Relaxed structures from a DFT study of a single Mo adatom on Mo(110) with Mg in a quarter of its top layer

They can include metastable forms and reference structures, such as a clean host or a free molecule. Learned potentials proposed many of the starting structures, and made any amorphous part.

A clean slab (Mg4Mo60), relaxed in r2SCAN+rVV10 with the first 32 atoms held:
64
Lattice="10.8887 0 0 -3.6296 10.266 0 0 0 22.2" pbc="T T F"
Mo 0 0 2
Mo 2.722 0 2
Mo 5.444 0 2
Mo 8.166 0 2
Mo -0.907 2.567 2
Mo 1.815 2.567 2
Mo 4.537 2.567 2
Mo 7.259 2.567 2
Mo -1.815 5.133 2
Mo 0.907 5.133 2
Mo 3.63 5.133 2
Mo 6.352 5.133 2
Mo -2.722 7.699 2
Mo 0 7.699 2
Mo 2.722 7.699 2
Mo 5.444 7.699 2
Mo 0.907 1.283 4.223
Mo 3.63 1.283 4.223
Mo 6.352 1.283 4.223
Mo 9.074 1.283 4.223
Mo 0 3.85 4.223
Mo 2.722 3.85 4.223
Mo 5.444 3.85 4.223
Mo 8.166 3.85 4.223
Mo -0.907 6.416 4.223
Mo 1.815 6.416 4.223
Mo 4.537 6.416 4.223
Mo 7.259 6.416 4.223
Mo -1.815 8.983 4.223
Mo 0.907 8.983 4.223
Mo 3.63 8.983 4.223
Mo 6.352 8.983 4.223
Mo 1.823 2.579 6.443
Mo 7.268 2.579 6.443
Mo 3.621 5.121 6.443
Mo 9.065 5.121 6.443
Mo 0.009 7.712 6.443
Mo 5.453 7.712 6.443
Mo 1.806 10.254 6.443
Mo 7.25 10.254 6.443
Mo 2.675 0.033 6.462
Mo 8.119 0.033 6.462
Mo -0.86 2.533 6.462
Mo 4.584 2.533 6.462
Mo 0.86 5.166 6.462
Mo 6.304 5.166 6.462
Mo -2.675 7.666 6.462
Mo 2.77 7.666 6.462
Mo 3.63 1.283 8.496
Mo 9.074 1.283 8.496
Mo 0 3.85 8.496
Mo 5.444 3.85 8.496
Mo 1.815 6.416 8.496
Mo 7.259 6.416 8.496
Mo -1.815 8.983 8.496
Mo 3.63 8.983 8.496
Mo 2.722 3.85 8.551
Mo 8.166 3.85 8.551
Mo 0.907 8.983 8.551
Mo 6.352 8.983 8.551
Mg 0.907 1.283 9.164
Mg 6.352 1.283 9.164
Mg -0.907 6.416 9.164
Mg 4.537 6.416 9.164

A clean slab (Mg4Mo60), relaxed in PBEsol with the first 32 atoms held:
64
Lattice="10.8412 0 0 -3.6138 10.2212 0 0 0 22.1032" pbc="T T F"
Mo 0 0 1.991
Mo 2.71 0 1.991
Mo 5.421 0 1.991
Mo 8.131 0 1.991
Mo -0.903 2.555 1.991
Mo 1.807 2.555 1.991
Mo 4.517 2.555 1.991
Mo 7.228 2.555 1.991
Mo -1.807 5.111 1.991
Mo 0.903 5.111 1.991
Mo 3.614 5.111 1.991
Mo 6.324 5.111 1.991
Mo -2.71 7.666 1.991
Mo 0 7.666 1.991
Mo 2.71 7.666 1.991
Mo 5.421 7.666 1.991
Mo 0.903 1.278 4.204
Mo 3.614 1.278 4.204
Mo 6.324 1.278 4.204
Mo 9.034 1.278 4.204
Mo 0 3.833 4.204
Mo 2.71 3.833 4.204
Mo 5.421 3.833 4.204
Mo 8.131 3.833 4.204
Mo -0.903 6.388 4.204
Mo 1.807 6.388 4.204
Mo 4.517 6.388 4.204
Mo 7.228 6.388 4.204
Mo -1.807 8.944 4.204
Mo 0.903 8.944 4.204
Mo 3.614 8.944 4.204
Mo 6.324 8.944 4.204
Mo 2.666 0.031 6.426
Mo 8.087 0.031 6.426
Mo -0.859 2.524 6.426
Mo 4.561 2.524 6.426
Mo 1.814 2.566 6.413
Mo 7.235 2.566 6.413
Mo 0.859 5.142 6.426
Mo 3.606 5.1 6.413
Mo 6.28 5.142 6.426
Mo 9.027 5.1 6.413
Mo -2.666 7.635 6.426
Mo 2.754 7.635 6.426
Mo 0.007 7.676 6.413
Mo 5.428 7.676 6.413
Mo 1.8 10.211 6.413
Mo 7.22 10.211 6.413
Mo 3.614 1.278 8.45
Mo 9.034 1.278 8.45
Mo 0 3.833 8.45
Mo 5.421 3.833 8.45
Mo 1.807 6.388 8.45
Mo 7.228 6.388 8.45
Mo -1.807 8.944 8.45
Mo 3.614 8.944 8.45
Mo 2.71 3.833 8.508
Mo 8.131 3.833 8.508
Mo 0.903 8.944 8.508
Mo 6.324 8.944 8.508
Mg 0.903 1.278 9.155
Mg 6.324 1.278 9.155
Mg -0.903 6.388 9.155
Mg 4.517 6.388 9.155

A clean slab (Mg4Mo60), relaxed in RPBE with the first 32 atoms held:
64
Lattice="10.9981 0 0 -3.666 10.3691 0 0 0 22.4231" pbc="T T F"
Mo 0 0 2.02
Mo 2.749 0 2.02
Mo 5.499 0 2.02
Mo 8.249 0 2.02
Mo -0.916 2.592 2.02
Mo 1.833 2.592 2.02
Mo 4.583 2.592 2.02
Mo 7.332 2.592 2.02
Mo -1.833 5.185 2.02
Mo 0.916 5.185 2.02
Mo 3.666 5.185 2.02
Mo 6.416 5.185 2.02
Mo -2.749 7.777 2.02
Mo 0 7.777 2.02
Mo 2.75 7.777 2.02
Mo 5.499 7.777 2.02
Mo 0.916 1.296 4.265
Mo 3.666 1.296 4.265
Mo 6.416 1.296 4.265
Mo 9.165 1.296 4.265
Mo 0 3.888 4.265
Mo 2.749 3.888 4.265
Mo 5.499 3.888 4.265
Mo 8.249 3.888 4.265
Mo -0.916 6.481 4.265
Mo 1.833 6.481 4.265
Mo 4.582 6.481 4.265
Mo 7.332 6.481 4.265
Mo -1.833 9.073 4.265
Mo 0.916 9.073 4.265
Mo 3.666 9.073 4.265
Mo 6.416 9.073 4.265
Mo 2.7 0.035 6.527
Mo 8.199 0.035 6.527
Mo -0.867 2.557 6.527
Mo 1.842 2.605 6.506
Mo 4.632 2.557 6.527
Mo 7.341 2.605 6.506
Mo 0.867 5.22 6.527
Mo 3.657 5.172 6.506
Mo 6.366 5.22 6.527
Mo 9.156 5.172 6.506
Mo -2.7 7.742 6.527
Mo 2.799 7.742 6.527
Mo 0.009 7.789 6.506
Mo 5.508 7.789 6.506
Mo 1.824 10.357 6.506
Mo 7.323 10.357 6.506
Mo 3.666 1.296 8.577
Mo 9.165 1.296 8.577
Mo 0 3.888 8.577
Mo 2.749 3.888 8.628
Mo 5.499 3.888 8.577
Mo 8.249 3.888 8.628
Mo 1.833 6.481 8.577
Mo 7.332 6.481 8.577
Mo -1.833 9.073 8.577
Mo 0.916 9.073 8.628
Mo 3.666 9.073 8.577
Mo 6.416 9.073 8.628
Mg 0.916 1.296 9.269
Mg 6.416 1.296 9.269
Mg -0.916 6.481 9.269
Mg 4.582 6.481 9.269
